Relaxed surfaces of La2ZnPdO6 (R-3)

Miller indices refer to the conventional cell with roughly a = 5.7 Å, c = 13.5 Å. A slab's termination, or an adsorbate's site, needn't be the most stable one. Unless it was free, the lattice is the bulk crystal's, which may come from another functional.

A (0001) slab (8 La, 24 O, 4 Pd and 4 Zn atoms), relaxed in r2SCAN with the first 18 atoms held:
40
Lattice="5.6714 0 0 0 9.8231 0 0 0 24.5149" pbc="T T F"
La 0 0 11.16
O 2.394 0.03 11.15
O 4.448 2.058 11.15
O 1.665 2.823 11.15
La 2.836 4.912 11.16
O 5.23 4.942 11.15
O 1.613 6.97 11.15
O 4.501 7.735 11.15
Zn 0 3.274 12.257
Zn 2.836 8.186 12.257
O 0.442 1.607 13.364
La 2.836 1.637 13.355
O 4.006 3.725 13.364
O 1.223 4.491 13.364
La 0 6.549 13.355
O 3.278 6.519 13.364
O 1.171 8.637 13.364
O 4.059 9.402 13.364
Zn 5.647 0.076 8.21
O 3.902 0.274 8.858
O 1.084 1.408 8.885
O 0.513 8.219 8.895
O 1.285 5.428 9.037
O 4.092 6.009 9
O 3.322 3.327 9.058
La 5.623 3.537 9.081
La 2.853 7.914 9.155
Pd 2.834 1.662 9.964
Pd 0.01 6.549 10.004
Pd 2.826 4.911 14.51
Pd 0.002 9.798 14.55
La 5.654 3.546 15.36
La 2.885 7.924 15.434
O 4.416 5.451 15.515
O 1.551 6.033 15.477
O 5.185 8.134 15.456
O 1.752 0.229 15.63
O 2.323 3.241 15.62
O 4.606 1.363 15.657
Zn 2.86 1.561 16.305

A (0001) slab with H added as an adsorbate (1 H, 8 La, 24 O, 4 Pd and 4 Zn atoms, net moment 1 μB), relaxed in r2SCAN with the first 21 atoms held:
41
Lattice="5.6714 0 0 0 9.8231 0 0 0 24.5149" pbc="T T F"
Zn 5.647 0.076 6.96
O 3.902 0.274 7.608
O 1.084 1.408 7.635
O 0.513 8.219 7.645
O 4.092 6.009 7.75
O 3.322 3.327 7.808
La 5.623 3.537 7.831
O 1.285 5.428 7.787
La 2.853 7.914 7.905
Pd 2.834 1.662 8.714
Pd 0.01 6.549 8.754
La 0 0 9.91
O 2.394 0.03 9.9
O 4.448 2.058 9.9
O 1.665 2.823 9.9
La 2.836 4.912 9.91
O 5.23 4.942 9.9
O 1.613 6.97 9.9
O 4.501 7.735 9.9
Zn 0 3.274 11.007
Zn 2.836 8.186 11.007
O 0.49 1.53 12.028
La 2.857 1.515 11.975
O 3.249 6.451 11.999
La 0.041 6.607 12.07
O 1.215 4.435 12.158
O 1.185 8.66 12.229
O 4.06 9.271 12.186
O 4.068 3.676 12.274
Pd 2.851 4.988 13.276
Pd 0.18 0.15 13.464
O 1.522 6.227 14.139
La 3.006 8.087 14.105
La 0.095 3.782 14.241
O 4.43 5.75 14.187
O 2.24 0.446 14.309
O 2.411 3.528 14.648
O 5.032 1.632 14.67
H 0.211 7.659 14.816
O 5.335 8.46 14.788
Zn 3.209 1.866 15.002

A (0001) slab with H added as an adsorbate (1 H, 8 La, 24 O, 4 Pd and 4 Zn atoms, net moment 1 μB), relaxed in r2SCAN with the first 21 atoms held:
41
Lattice="5.6714 0 0 0 9.8231 0 0 0 24.5149" pbc="T T F"
Zn 5.647 0.076 6.96
O 3.902 0.274 7.608
O 1.084 1.408 7.635
O 0.513 8.219 7.645
O 4.092 6.009 7.75
O 3.322 3.327 7.808
La 5.623 3.537 7.831
O 1.285 5.428 7.787
La 2.853 7.914 7.905
Pd 2.834 1.662 8.714
Pd 0.01 6.549 8.754
La 0 0 9.91
O 2.394 0.03 9.9
O 4.448 2.058 9.9
O 1.665 2.823 9.9
La 2.836 4.912 9.91
O 5.23 4.942 9.9
O 1.613 6.97 9.9
O 4.501 7.735 9.9
Zn 0 3.274 11.007
Zn 2.836 8.186 11.007
O 0.509 1.516 12.04
La 2.856 1.587 11.958
O 3.227 6.45 12.046
O 1.218 4.423 12.093
La 0.022 6.569 12.131
O 4.094 3.679 12.187
O 1.158 8.612 12.285
O 3.962 9.314 12.26
Pd 2.837 4.897 13.233
Pd 0.13 0.134 13.472
La 0.061 3.694 14.195
O 4.388 5.631 14.211
O 1.502 6.028 14.161
La 2.888 7.962 14.154
O 2.383 3.241 14.375
O 4.903 1.579 14.615
O 5.279 8.471 14.766
O 2.002 0.137 14.855
Zn 3.087 1.591 15.045
H 0.034 8.769 15.577

A (0001) slab (8 La, 24 O, 4 Pd and 4 Zn atoms), relaxed in r2SCAN with the first 21 atoms held:
40
Lattice="5.6714 0 0 0 9.8231 0 0 0 24.5149" pbc="T T F"
Zn 5.647 0.076 6.96
O 3.902 0.274 7.608
O 1.084 1.408 7.635
O 0.513 8.219 7.645
O 4.092 6.009 7.75
O 3.322 3.327 7.808
La 5.623 3.537 7.831
O 1.285 5.428 7.787
La 2.853 7.914 7.905
Pd 2.834 1.662 8.714
Pd 0.01 6.549 8.754
La 0 0 9.91
O 2.394 0.03 9.9
O 4.448 2.058 9.9
O 1.665 2.823 9.9
La 2.836 4.912 9.91
O 5.23 4.942 9.9
O 1.613 6.97 9.9
O 4.501 7.735 9.9
Zn 0 3.274 11.007
Zn 2.836 8.186 11.007
La 2.826 1.622 11.935
O 4.028 3.677 12.139
O 1.172 4.448 12.133
O 4.132 9.457 12.14
O 0.489 1.646 12.191
O 3.211 6.512 12.151
O 1.189 8.691 12.159
La 0 6.598 12.283
Pd 2.811 4.878 13.263
Pd 0.034 0.002 13.358
La 5.661 3.494 14.13
O 1.553 6.012 14.248
La 2.881 7.917 14.237
O 5.193 8.142 14.235
O 4.406 5.446 14.256
O 2.328 3.238 14.39
O 1.737 0.166 14.498
O 4.678 1.338 14.522
Zn 2.883 1.537 14.967

A (0001) slab (8 La, 24 O, 4 Pd and 4 Zn atoms), relaxed in HSE06+D4 with the first 21 atoms held:
40
Lattice="5.6714 0 0 0 9.8231 0 0 0 24.5149" pbc="T T F"
Zn 5.647 0.076 6.96
O 3.902 0.274 7.608
O 1.084 1.408 7.635
O 0.513 8.219 7.645
O 4.092 6.009 7.75
O 3.322 3.327 7.808
La 5.623 3.537 7.831
O 1.285 5.428 7.787
La 2.853 7.914 7.905
Pd 2.834 1.662 8.714
Pd 0.01 6.549 8.754
La 0 0 9.91
O 2.394 0.03 9.9
O 4.448 2.058 9.9
O 1.665 2.823 9.9
La 2.836 4.912 9.91
O 5.23 4.942 9.9
O 1.613 6.97 9.9
O 4.501 7.735 9.9
Zn 0 3.274 11.007
Zn 2.836 8.186 11.007
La 2.835 1.627 11.887
O 4 3.672 12.12
O 1.17 4.463 12.129
O 3.228 6.482 12.132
O 4.159 9.494 12.094
O 0.518 1.627 12.175
O 1.173 8.677 12.165
La 5.665 6.586 12.271
Pd 2.81 4.88 13.236
Pd 0.027 0.002 13.313
La 5.656 3.471 14.073
O 4.41 5.405 14.203
O 1.586 6.031 14.206
La 2.861 7.935 14.184
O 5.149 8.169 14.176
O 4.643 1.338 14.416
O 2.306 3.267 14.365
O 1.704 0.158 14.466
Zn 2.851 1.547 14.903

A (0001) slab with H added as an adsorbate (1 H, 8 La, 24 O, 4 Pd and 4 Zn atoms, net moment 1 μB), relaxed in HSE06+D4 with the first 21 atoms held:
41
Lattice="5.6714 0 0 0 9.8231 0 0 0 24.5149" pbc="T T F"
Zn 5.647 0.076 6.96
O 3.902 0.274 7.608
O 1.084 1.408 7.635
O 0.513 8.219 7.645
O 4.092 6.009 7.75
O 3.322 3.327 7.808
La 5.623 3.537 7.831
O 1.285 5.428 7.787
La 2.853 7.914 7.905
Pd 2.834 1.662 8.714
Pd 0.01 6.549 8.754
La 0 0 9.91
O 2.394 0.03 9.9
O 4.448 2.058 9.9
O 1.665 2.823 9.9
La 2.836 4.912 9.91
O 5.23 4.942 9.9
O 1.613 6.97 9.9
O 4.501 7.735 9.9
Zn 0 3.274 11.007
Zn 2.836 8.186 11.007
La 2.855 1.518 11.939
O 0.508 1.491 11.977
O 3.266 6.425 11.968
La 0.035 6.598 12.042
O 1.215 4.453 12.147
O 1.153 8.64 12.223
O 4.041 9.297 12.172
O 4.042 3.68 12.251
Pd 2.847 4.997 13.24
Pd 0.165 0.158 13.411
La 2.982 8.11 14.047
O 4.42 5.732 14.135
O 1.544 6.239 14.083
La 0.088 3.793 14.193
O 2.217 0.455 14.254
O 4.999 1.656 14.556
O 2.389 3.558 14.602
O 5.288 8.518 14.746
H 0.156 7.718 14.799
Zn 3.18 1.883 14.946

A (0001) slab with H added as an adsorbate (1 H, 8 La, 24 O, 4 Pd and 4 Zn atoms, net moment 1 μB), relaxed in HSE06+D4 with the first 21 atoms held:
41
Lattice="5.6714 0 0 0 9.8231 0 0 0 24.5149" pbc="T T F"
Zn 5.647 0.076 6.96
O 3.902 0.274 7.608
O 1.084 1.408 7.635
O 0.513 8.219 7.645
O 4.092 6.009 7.75
O 3.322 3.327 7.808
La 5.623 3.537 7.831
O 1.285 5.428 7.787
La 2.853 7.914 7.905
Pd 2.834 1.662 8.714
Pd 0.01 6.549 8.754
La 0 0 9.91
O 2.394 0.03 9.9
O 4.448 2.058 9.9
O 1.665 2.823 9.9
La 2.836 4.912 9.91
O 5.23 4.942 9.9
O 1.613 6.97 9.9
O 4.501 7.735 9.9
Zn 0 3.274 11.007
Zn 2.836 8.186 11.007
La 2.859 1.587 11.919
O 0.531 1.482 12.003
O 3.247 6.422 12.019
O 1.218 4.438 12.085
La 0.021 6.559 12.107
O 4.066 3.676 12.17
O 3.943 9.337 12.243
O 1.129 8.595 12.277
Pd 2.834 4.906 13.204
Pd 0.114 0.134 13.423
La 0.054 3.696 14.147
O 1.527 6.051 14.108
La 2.874 7.99 14.095
O 4.384 5.607 14.162
O 2.358 3.298 14.367
O 4.87 1.594 14.5
O 5.23 8.509 14.715
O 1.993 0.155 14.775
Zn 3.06 1.627 14.987
H 5.67 8.765 15.528
